Relaxed structures from a DFT study of these cases:
- cleavage on the (111) plane of Al3Sc (Pm-3m); L12 structure
- the (111) surface of Al3Sc (Pm-3m); L12 structure, cut between atomic planes 2.36 Å apart, with Al and Sc outermost on both sides

They can include metastable forms, forms that only their symmetry keeps from distorting, and reference structures, such as a clean host or a free molecule. Many lattices were held, and may come from another functional. Learned potentials proposed many of the starting structures, and made any amorphous part.

A slab (21 Al and 7 Sc atoms), relaxed in r2SCAN with the first 4 atoms held:
28
Lattice="5.774 0 0 2.887 5.0004 0 0 0 26.6" pbc="T T F"
Sc 2.887 1.667 13.322
Al 5.774 1.667 13.322
Al 4.331 4.167 13.322
Al 7.218 4.167 13.322
Al 5.774 1.639 6.128
Al 4.306 4.181 6.128
Al 7.242 4.181 6.128
Sc 2.887 1.667 6.285
Al 1.422 0.821 8.571
Al 4.352 0.821 8.571
Sc 5.774 3.334 8.638
Al 2.887 3.359 8.571
Sc 0 0 10.955
Al 2.887 0.008 10.964
Al 1.45 2.497 10.964
Al 4.325 2.497 10.964
Al 1.45 0.837 15.68
Al 4.325 0.837 15.68
Al 2.887 3.326 15.68
Sc 5.774 3.334 15.689
Sc 0 0 18.006
Al 4.352 2.513 18.073
Al 7.196 2.513 18.073
Al 5.774 4.976 18.073
Sc 2.887 1.667 20.359
Al 5.774 1.695 20.516
Al 4.355 4.153 20.516
Al 7.193 4.153 20.516
